Triclinic In2SiS3 from first principles

The starting structure is a guess, made by putting other elements into another crystal's structure, and relaxing or resizing it with learned potentials.

Structure relaxed by rVV10 in our DFT code. Also run on that structure: the hybrid HSE06 (our DFT code), MS0 (VASP) and r2SCAN+rVV10 (VASP).

Computing times, on virtual CPUs of a shared AMD EPYC server
Method | k-points | One run
rVV10 (our DFT code) | 4×4×3 | 39 s on 1 CPU
MS0 (VASP) | 4×4×3 | not given
r2SCAN+rVV10 (VASP) | 4×4×3 | not given
HISS (our DFT code) | 3×3×2 | 79 s on 1 CPU
HSE06 (our DFT code) | 3×3×2 | 72 s on 1 CPU
One run is the wall time to compute the 12-atom cell from scratch, at fixed geometry with those k-points, plus any analysis of its bands, orbitals and charges, which differs between methods. Semilocal runs correct the energies, forces and stresses of HISS (our DFT code) and HSE06 (our DFT code) for a coarse k-mesh, and a single run's time leaves them out.

The formation energy's elemental references include the S8 molecule. MS0 is the first meta-GGA “made simple”. MS0 typically makes a semiconductor's gap 0.6 eV too narrow. The HSE06 k-mesh is coarse, which can put its gap about 0.05 eV off. The geometry comes from the rVV10 functional, which tends to make lattice constants too large, by up to about 3%.

Band gap (eV): rVV10 gives 1.43, HSE06 gives 2.03, MS0 gives 1.75, r2SCAN+rVV10 gives 1.67
Formation energy (eV/atom): rVV10 gives −0.620
Volume per atom (Å³): rVV10 gives 26.18
Bulk modulus (GPa): rVV10 gives 20
Harmonic-mean electron mass (m_e): rVV10 gives 0.423, HSE06 gives 0.422, r2SCAN+rVV10 gives 0.433
Harmonic-mean hole mass (m_e): rVV10 gives 0.55, HSE06 gives 0.53, r2SCAN+rVV10 gives 0.56
Shear modulus (GPa): rVV10 gives 7

In rVV10 the gap is indirect; the valence edge is mainly S p and In s.

At 0 K, rVV10 finds no imaginary vibration at the zone centre.

data_In2SiS3
_symmetry_space_group_name_H-M 'P-1'
_symmetry_Int_Tables_number 2
_cell_length_a 6.484
_cell_length_b 6.711
_cell_length_c 8.292
_cell_angle_alpha 112.99
_cell_angle_beta 91.42
_cell_angle_gamma 106.75
loop_
_atom_site_label
_atom_site_fract_x
_atom_site_fract_y
_atom_site_fract_z
Si1 0.4519 0.0728 0.182
S1 0.1256 0.0122 0.2301
S2 0.6875 0.2397 0.4127
S3 0.5119 0.2503 0.0051
In1 0.0385 0.3868 0.1698
In2 0.2975 0.2407 0.6088

Si has 4 S at 2.11 to 2.20 Å.